Relaxed structures: amorphous Nb78Si15Ti7 oxide

A learned potential made each cell by melting and quenching, and DFT then relaxed it at 0 K.

A cell of the glass, with its volume free (Nb24O72Si4Ti2), relaxed in r2SCAN+rVV10:
102
Lattice="11.5004 0 0 0 11.5004 0 0 0 11.5004" pbc="T T T"
Nb 0.966 4.311 0.116
Nb 2.717 1.101 0.18
O 4.821 6.379 0.321
O 1.213 0.007 0.433
O 10.966 5.401 0.389
O 10.413 10.647 0.474
O 0.828 2.473 0.634
Nb 5.81 10.818 0.647
O 5.021 9.021 0.72
Nb 10.908 0.942 0.821
Nb 4.296 4.484 0.816
O 2.329 5.282 0.79
Nb 10.769 7.301 0.8
O 6.086 3.847 1.072
O 6.465 1.087 1.169
Si 5.137 7.588 1.389
O 9.587 8.381 1.842
O 3.313 1.284 1.885
O 6.686 7.378 1.88
O 7.208 10.099 1.916
Nb 6.978 2.574 2.276
O 0.351 6.983 2.393
O 10.395 1.181 2.479
O 3.892 4.211 2.535
O 4.912 10.936 2.627
O 4.197 7.454 2.698
Nb 7.946 8.441 2.761
O 8.641 3.171 2.919
O 1.614 0.016 3.439
O 7.732 0.917 3.618
O 5.794 2.912 3.587
Nb 3.496 0.301 3.714
Ti 6.602 10.998 3.671
O 8.473 6.956 3.862
Nb 0.759 7.479 4.148
Nb 9.603 1.979 4.235
Si 4.114 7.107 4.281
O 0.557 9.262 4.284
O 7.391 9.471 4.279
O 3.446 1.983 4.43
O 11.221 2.963 4.403
Nb 4.174 3.817 4.515
O 4.73 5.653 4.584
O 2.543 7.157 4.665
O 10.537 0.287 4.811
O 2.34 4.241 4.934
O 5.278 11.453 4.932
Nb 0.745 11.138 5.15
O 11.062 6.618 5.219
O 4.951 8.162 5.18
O 2.926 10.843 5.383
O 9.64 8.818 5.534
Nb 9.051 6.917 5.659
O 9.052 2.476 5.905
Nb 1.012 3.185 5.878
O 1.13 1.339 6.048
O 5.108 3.448 6.123
O 8.959 5.12 6.082
O 7.266 7.285 6.342
Si 5.866 8.043 6.53
Nb 4.508 11.026 6.743
O 0.238 10.168 6.78
O 11.192 3.904 6.94
O 6.078 9.591 6.973
O 6.5 0.609 7.231
O 4.021 1.202 7.167
Nb 10.051 9.476 7.233
O 2.353 3.416 7.443
O 8.757 10.742 7.372
Nb 5.803 2.353 7.499
Nb 9.246 3.801 7.49
O 5.042 7.132 7.642
O 9.623 7.49 7.629
O 3.318 9.765 7.651
O 7.394 3.296 7.772
Nb 7.142 10.652 8.643
O 9.843 2.582 8.824
O 9.019 5.276 8.763
O 5.142 10.901 8.836
O 7.749 8.866 8.918
O 4.919 2.803 9.054
Nb 2.973 3.231 9.125
Nb 8.541 7.045 9.248
O 10.59 9.278 9.181
O 8.181 0.594 9.424
Ti 3.597 9.947 9.408
Nb 4.889 6.666 9.464
O 3.925 5.121 9.621
O 2.398 1.578 9.707
O 6.743 6.497 9.743
O 10.916 0.416 9.801
Si 9.558 1.34 9.789
O 1.366 4.216 9.84
O 1.823 10.2 9.801
O 3.976 8.232 9.908
Nb 0.078 10.163 10.435
O 6.743 10.512 10.647
O 9.38 7.259 10.859
O 4.049 11.302 11.201
O 9.515 1.857 11.358
O 3.46 3.068 11.382
O 0.4 8.389 11.429

A cell of the glass, with its volume free (Nb22O69Si5Ti2), relaxed in r2SCAN+rVV10:
98
Lattice="11.3887 0 0 0 11.3887 0 0 0 11.3887" pbc="T T T"
O 4.399 1.604 0.122
Nb 9.456 5.125 0.312
O 11.147 0.633 0.394
O 4.102 4.921 0.442
O 10.946 3.512 0.515
Nb 6.16 1.575 0.651
Si 1.328 0.517 0.814
O 8.4 1.526 0.845
O 0.677 8.532 1.122
O 5.721 9.268 1.085
O 1.703 2.03 1.279
O 8.957 6.811 1.416
Nb 2.818 5.77 1.522
Si 0.665 3.208 1.675
O 6.297 0.229 2.045
O 8.656 4.378 1.955
O 1.589 4.476 2.037
O 1.699 10.857 1.991
O 6.269 2.94 2.069
O 2.72 7.524 2.316
Si 6.354 10.063 2.404
O 7.832 9.384 2.572
Nb 1.736 9.118 2.742
O 11.155 2.74 2.916
Nb 8.143 7.53 2.859
O 4.074 5.387 3.099
O 6.564 6.712 3.223
Nb 7.578 3.596 3.25
O 8.324 1.897 3.557
O 0.024 5.647 3.765
O 5.592 9.805 3.787
O 10.703 0.239 3.983
O 0.362 9.078 3.961
O 3.038 9.545 4.147
Nb 10.101 1.957 4.275
O 9.189 7.186 4.374
O 6.45 4.469 4.532
Nb 5.07 5.828 4.506
O 9.219 4.046 4.587
Si 4.491 9.253 4.823
O 4.678 7.646 4.968
Nb 10.799 4.936 5.195
O 9.32 9.709 5.238
Ti 11.061 10.251 5.244
O 11.374 2.984 5.543
O 3.931 5.049 5.842
O 9.279 1.426 5.968
Nb 9.273 8.038 6.131
O 0.693 0.205 6.181
O 1.283 5.509 6.256
O 7.42 7.894 6.327
O 4.773 10.065 6.258
O 10.321 6.356 6.491
O 11.192 8.752 6.582
O 2.292 3.125 6.808
Si 2.627 4.707 6.76
Nb 0.878 1.799 7.113
O 6.99 0.588 7.236
Ti 0.75 7.205 7.195
O 2.428 8.047 7.317
Nb 8.886 1.22 7.714
O 5.128 7.48 7.722
O 9.505 10.751 7.692
Nb 5.647 10.877 7.762
O 10.712 2.056 8.101
O 7.394 5.589 8.12
O 7.997 2.878 8.154
Nb 6.917 7.365 8.186
O 2.867 5.299 8.257
O 8.982 8.103 8.293
O 1.888 1.098 8.523
O 6.981 9.746 8.531
O 4.594 0.864 8.616
Nb 3.573 8.146 8.81
O 0.448 6.99 8.855
O 5.396 4.385 9.205
O 4.623 9.695 9.317
Nb 9.272 9.723 9.287
Nb 7.391 4.077 9.46
O 9.102 0.62 9.743
Nb 3.257 1.364 9.87
Nb 3.824 4.896 9.896
O 2.861 3.177 9.964
O 4.032 6.82 10.027
O 6.57 7.71 10.012
O 2.155 8.632 10.04
O 10.853 9.274 10.056
O 9.208 3.52 10.335
O 6.338 0.021 10.71
O 6.688 2.816 10.67
O 7.911 5.484 10.716
Nb 6.309 9.542 10.682
Nb 0.642 7.791 10.791
O 2.25 0.14 10.923
O 8.204 9.561 10.861
O 10.697 6.294 11.043
Nb 9.727 1.769 11.113
O 1.881 6.318 11.387

A cell of the glass, with its volume free (Nb24O72Si4Ti2), relaxed in r2SCAN+rVV10:
102
Lattice="12.075 0 0 0 12.075 0 0 0 12.075" pbc="T T T"
O 7.519 0.191 0.052
O 1.453 11.796 0.086
O 11.833 1.714 0.163
O 1.795 3.205 0.155
Nb 10.176 3.021 0.321
O 8.652 4.144 0.356
Nb 1.022 7.6 0.575
O 2.888 8 0.692
Nb 6.841 3.814 0.813
Si 0.304 0.403 1.02
Nb 9.16 11.683 1.14
Nb 3.207 4.066 1.15
O 5.924 8.117 1.221
O 9.443 1.594 1.255
O 11.101 11.53 1.267
O 9.437 7.868 1.406
O 4.062 10.129 1.608
O 11.059 4.011 1.676
O 5.023 4.221 1.714
O 0.152 6.501 1.821
Nb 7.558 7.472 1.778
O 1.014 9.152 1.984
O 2.343 5.256 2.205
O 3.197 2.416 2.26
O 6.786 2.617 2.253
O 7.35 5.639 2.255
O 1.014 0.856 2.408
Nb 2.697 9.269 2.636
O 8.519 11.083 2.598
Nb 0.091 4.925 2.984
Si 1.901 1.973 3.177
O 0.947 3.27 3.434
O 3.17 7.666 3.403
Ti 5.443 3.103 3.485
O 7.615 7.754 3.609
O 3.951 4.179 4.128
O 2.433 10.423 4.098
Nb 3.278 5.884 4.251
Nb 6.955 5.999 4.324
O 5.255 6.491 4.292
O 6.627 4.132 4.398
O 11.064 5.302 4.393
O 1.312 5.899 4.418
O 5.084 1.661 4.523
O 2.446 1.44 4.609
Si 3.83 1.187 5.425
Si 2.901 10.469 5.655
O 3.933 11.699 5.815
Nb 0.058 6.332 5.961
O 3.651 9.071 5.962
O 3.248 6.073 6.067
O 7.489 6.198 6.147
O 10.651 7.353 6.22
O 1.264 7.79 6.585
O 1.617 10.613 6.642
O 3.854 1.956 6.876
Nb 3.289 7.683 7.248
O 5.261 7.623 7.313
O 8.399 8.473 7.296
O 0.11 5.379 7.483
O 11.163 9.629 7.531
Nb 6.98 7.221 7.672
Ti 0.902 9.434 7.827
Nb 10.101 8.155 7.995
O 2.627 8.842 8.486
Nb 4.213 1.962 8.724
O 3.143 6.283 8.718
O 10.046 6.335 8.667
O 4.584 3.902 8.875
O 0.065 7.717 8.953
O 6.839 5.946 9.058
O 5.912 1.455 9.199
O 3.349 0.329 9.324
O 6.893 8.5 9.335
O 0.849 10.453 9.442
O 7.77 11.5 9.549
O 1.124 4.511 9.633
Nb 11.783 6.039 9.566
Nb 3.135 4.761 9.729
O 2.712 2.75 9.812
O 9.482 8.825 9.827
O 0.811 1.058 9.936
Nb 1.98 11.532 10.334
Nb 7.696 9.9 10.416
Nb 7.407 1.189 10.591
O 8.973 2.028 10.639
Nb 0.807 2.739 10.695
Nb 6.418 6.845 10.705
O 11.179 3.657 10.78
O 4.758 7.642 10.83
O 3.31 10.21 11
O 0.998 6.545 11.114
O 10.53 6.497 11.098
O 6.073 10.026 11.371
O 6.4 2.63 11.546
O 3.621 4.967 11.525
O 7.859 7.688 11.609
Nb 10.002 8.167 11.69
O 6.29 5.411 11.814
O 11.763 8.772 11.879
O 9.006 10.111 11.898
Nb 4.457 9.199 12.051

A cell of the glass, with its volume free (Nb22O69Si5Ti2), relaxed in r2SCAN+rVV10:
98
Lattice="11.303 0 0 0 11.303 0 0 0 11.303" pbc="T T T"
O 3.292 9.132 0.01
O 3.637 1.582 0.127
O 8.139 4.357 0.081
Nb 9.333 9.759 0.14
O 9.646 7.642 0.364
Nb 3.183 11.022 0.466
O 6.817 6.542 0.613
O 3.455 6.652 0.921
O 10.497 3.72 1.039
Nb 6.496 4.548 1.096
O 7.75 9.068 1.253
O 4.932 10.723 1.317
Nb 8.174 7.292 1.53
O 10.013 10.332 1.796
O 2.303 11.107 2.044
O 6.471 2.982 2.144
O 5.397 5.426 2.394
O 8.331 5.31 2.555
Nb 3.955 6.58 2.762
O 4.793 8.283 2.786
O 6.876 0.171 2.887
Nb 10.091 3.882 2.867
O 8.857 2.472 3.05
O 10.828 5.764 3.012
Nb 5.339 10.134 3.02
O 2.931 4.67 3.196
O 2.138 7.107 3.328
O 11.121 8.543 3.345
Si 10.506 10.044 3.316
O 8.133 7.643 3.49
Nb 7.072 1.824 3.565
O 0.269 11.181 3.71
O 0.193 3.228 3.915
O 4.102 11.007 3.941
Ti 2.07 0.061 3.983
O 2.462 1.914 4.105
Nb 0.5 6.936 4.101
O 9.269 10 4.364
Nb 2.231 3.739 4.546
Nb 8.287 5.918 4.509
O 5.529 2.106 4.7
O 2.275 9.536 4.72
O 6.4 9.554 4.69
O 9.382 4.339 4.823
O 6.731 4.922 4.759
O 4.429 6.42 4.752
O 7.859 1.275 5.281
O 0.989 5.259 5.254
Nb 7.949 8.899 5.283
O 9.854 6.864 5.399
O 3.85 3.982 5.742
O 7.385 7.14 5.848
Ti 10.772 3.474 5.896
O 1.559 0.138 6.002
Nb 5.257 5.324 5.956
O 0.72 7.819 6.006
O 1.232 2.873 6.333
O 10.1 1.89 6.352
Nb 1.967 9.335 6.513
Nb 5.095 2.228 6.552
Nb 8.668 0.653 6.811
O 8.234 10.052 6.778
Si 1.758 1.448 6.947
O 6.097 3.721 6.9
O 5.767 0.402 6.961
O 3.347 1.704 7.006
Nb 10.887 6.519 7.105
O 3.153 7.953 7.099
O 10.45 4.695 7.231
O 5.053 6.22 7.606
O 3.267 10.399 7.705
O 0.673 9.724 7.935
O 7.764 1.517 8.186
Si 4.275 7.51 8.19
O 5.371 8.739 8.312
Nb 4.963 10.586 8.259
O 9.837 0.217 8.414
O 1.064 1.159 8.375
O 9.779 7.294 8.35
O 0.869 6.633 8.534
O 5.031 2.365 8.752
Nb 0.278 10.973 9.293
O 3.616 7.157 9.615
Nb 8.68 1.096 9.879
O 9.638 2.757 10.029
Nb 11.024 7.155 9.98
O 4.89 11.262 9.958
O 10.671 9.168 10.106
O 10.395 5.392 10.353
O 8.037 10.549 10.355
Nb 5.22 2.058 10.475
O 1.649 10.987 10.527
O 10.244 0.24 10.837
O 7.073 1.65 10.792
Si 9.672 4.074 10.972
O 1.304 7.391 10.972
Si 2.938 7.6 11.021
O 5.316 3.908 11.128

A cell of the glass, with its volume free (Nb24O72Si4Ti2), relaxed in r2SCAN+rVV10:
102
Lattice="11.9145 0 0 0 11.9145 0 0 0 11.9145" pbc="T T T"
O 10.776 1.284 0.143
Nb 0.935 9.391 0.303
Nb 5.366 3.996 0.412
O 7.438 3.955 0.44
Nb 9.267 0.408 0.649
O 0.802 3.097 0.84
O 11.404 8.963 1.583
Nb 9.563 6.63 1.724
O 1.781 0.65 1.778
O 8.392 1.687 1.77
O 5.851 2.73 1.774
O 2.014 9.777 1.92
O 4.689 4.939 1.979
O 9.68 11.051 1.997
O 8.248 5.414 2.17
Ti 1.586 2.403 2.393
Nb 7.815 3.46 2.375
O 10.951 5.655 2.401
O 3.275 2.763 2.666
O 9.146 8.159 2.684
Nb 10.5 9.57 3.094
Nb 1.724 11.222 3.073
O 9.509 3.465 3.373
O 0.742 3.809 3.409
Nb 4.723 3.757 3.463
O -0.001 10.857 3.595
O 6.682 3.771 3.841
Nb 11.018 4.379 4.009
O 1.13 1.344 4.08
O 11.695 8.195 4.051
O 3.003 11.118 4.442
O 3.75 4.873 4.558
O 9.563 9.826 4.876
O 4.633 2.259 4.962
O 10.887 5.912 5.085
Si 11.897 7.195 5.291
O 11.316 3.248 5.601
O 1.442 6.454 5.556
Nb 0.856 2.093 5.751
O 2.258 3.378 6.167
O 3.95 9.294 6.207
Nb 2.846 5.357 6.283
O 8.675 7.479 6.327
Nb 3.036 10.947 6.407
O 2.517 0.971 6.483
O 4.104 6.708 6.474
Nb 9.715 8.976 6.504
O 1.173 10.529 6.494
O 11.372 8.04 6.597
Nb 4.095 2.192 6.683
O 11.805 0.869 6.806
O 4.806 0.117 6.985
O 4.558 4.089 6.969
Si 4.623 8.11 7.069
O 6.204 8.23 7.088
Si 0.071 11.291 7.44
O 10.542 10.568 7.521
O 7.046 5.549 7.552
O 5.791 2.182 7.865
O 2.157 5.365 8.068
Nb 7.633 7.317 8.07
O 8.507 9.265 8.126
O 3.066 10.659 8.344
Nb 6.055 4.168 8.366
O 7.745 11.854 8.518
Nb 5.945 0.262 8.57
O 4.012 8.149 8.619
O 3.177 2.431 8.686
O 7.971 3.492 8.794
O 0.724 11.377 8.919
O 9.337 6.847 9.037
O 4.872 5.384 9.091
O 0.325 6.871 9.102
O 5.509 10.518 9.337
Nb 9.191 10.764 9.432
Si 1.593 5.917 9.5
O 10.353 0.216 9.592
O 6.566 7.307 9.601
Nb 3.809 9.706 9.788
O 0.161 2.192 9.902
O 10.393 9.214 9.939
O 5.052 0.922 10.189
Nb 10.731 7.441 10.152
Ti 0.231 0.32 10.402
Nb 3.445 1.868 10.363
O 6.105 3.588 10.357
O 0.836 4.777 10.43
O 2.826 6.511 10.372
Nb 4.779 6.837 10.394
Nb 8.142 3.247 10.614
O 2.08 0.77 10.878
O 8.188 1.509 11.012
O 2.431 9.887 11.016
O 9.923 3.918 11.134
O 4.709 8.576 11.103
Nb 11.744 3.395 11.204
O 8.657 10.92 11.224
O 0.46 7.84 11.411
O 3.748 3.255 11.646
O 11.899 10.876 11.649
O 5.496 5.858 11.762
O 9.847 6.851 11.783

A cell of the glass, with its volume free (Nb22O69Si5Ti2), relaxed in r2SCAN+rVV10:
98
Lattice="11.3928 0 0 0 11.3928 0 0 0 11.3928" pbc="T T T"
O 4.667 0.767 0.012
Nb 0.319 3.107 0.23
O 11.2 9.712 0.181
O 9.846 2.425 0.382
O 8.699 10.995 0.449
O 0.803 1.143 0.477
Nb 8.268 1.559 0.47
Nb 9.365 9.305 0.543
Nb 2.98 1.095 0.574
Nb 4.673 10.005 0.583
O 4.13 4.825 0.686
O 2.36 6.776 0.788
O 7.1 2.986 0.994
O 9.062 5.388 1.032
O 4.648 8.207 1.189
O 2.838 10.729 1.153
Nb 7.306 4.849 1.283
Nb 4.087 6.499 1.674
O 11.369 3.664 2.085
O 5.967 5.944 2.06
O 5.498 10.807 2.138
O 2.947 1.93 2.345
O 8.993 8.661 2.259
O 8.025 0.951 2.431
O 11.151 6.59 2.376
Nb 10.287 5.137 2.654
O 8.17 4.63 3.162
Nb 6.696 0.19 3.399
O 5.504 1.84 3.397
O 3.525 6.609 3.424
Si 8.374 8.603 3.777
O 7.32 9.817 3.901
Nb 3.786 2.112 3.992
O 7.84 7.133 4.074
O 3.645 3.977 4.257
O 3.585 0.126 4.522
O 10.51 5.091 4.632
O 0.532 11.065 4.665
Nb 7.389 5.309 4.801
O 9.615 8.992 4.801
O 5.615 5.544 4.938
Nb 3.563 5.68 5.128
O 6.936 0.799 5.191
O 1.647 5.79 5.323
O 2.242 2.037 5.372
O 7.378 3.477 5.442
Nb 2.109 0.24 5.657
Si 0.188 5.282 5.832
Nb 10.637 10.228 5.769
Si 6.641 2.16 6.027
O 5.027 2.412 6.194
O 4.056 7.122 6.338
O 8.269 5.979 6.368
O 0.404 3.869 6.61
O 0.411 9.2 6.707
O 9.507 11.285 6.744
O 3.618 4.772 7.049
O 10.991 6.286 7.012
O 0.735 0.795 7.148
O 2.981 10.765 7.185
O 7.317 1.727 7.458
Nb 9.224 6.602 7.826
O 9.975 2.3 7.907
Nb 0.625 2.505 7.865
Ti 4.304 3.01 7.939
Ti 3.672 6.388 7.931
O 6.155 4.321 7.956
O 2.082 7.275 8.005
O 2.526 2.695 8.08
Nb 8.787 0.992 8.308
O 7.399 7.463 8.383
O 10.029 8.227 8.438
O 5.464 9.879 8.401
Nb 0.575 8.222 8.475
O 4.694 1.227 8.581
O 8.161 10.457 8.767
Nb 3.858 11.014 8.805
O 8.737 5.353 9.04
Nb 6.652 5.611 9.074
O 5.052 6.678 9.113
O 1.212 9.771 9.225
Nb 6.983 9.222 9.277
O 10.523 0.279 9.569
O 0.284 2.908 9.713
O 4.472 3.668 9.7
O 2.361 0.516 9.994
O 7.947 1.455 10.045
O 2.569 5.426 9.986
O 0.547 7.258 10.166
O 3.791 9.765 10.298
Nb 0.539 11.107 10.489
O 8.45 8.374 10.705
Si 3.425 4.226 10.756
O 6.723 5.257 10.896
Si 1.45 6.205 10.968
O 6.298 9.787 10.958
O 2.403 3.072 11.348
O 0.468 4.984 11.376
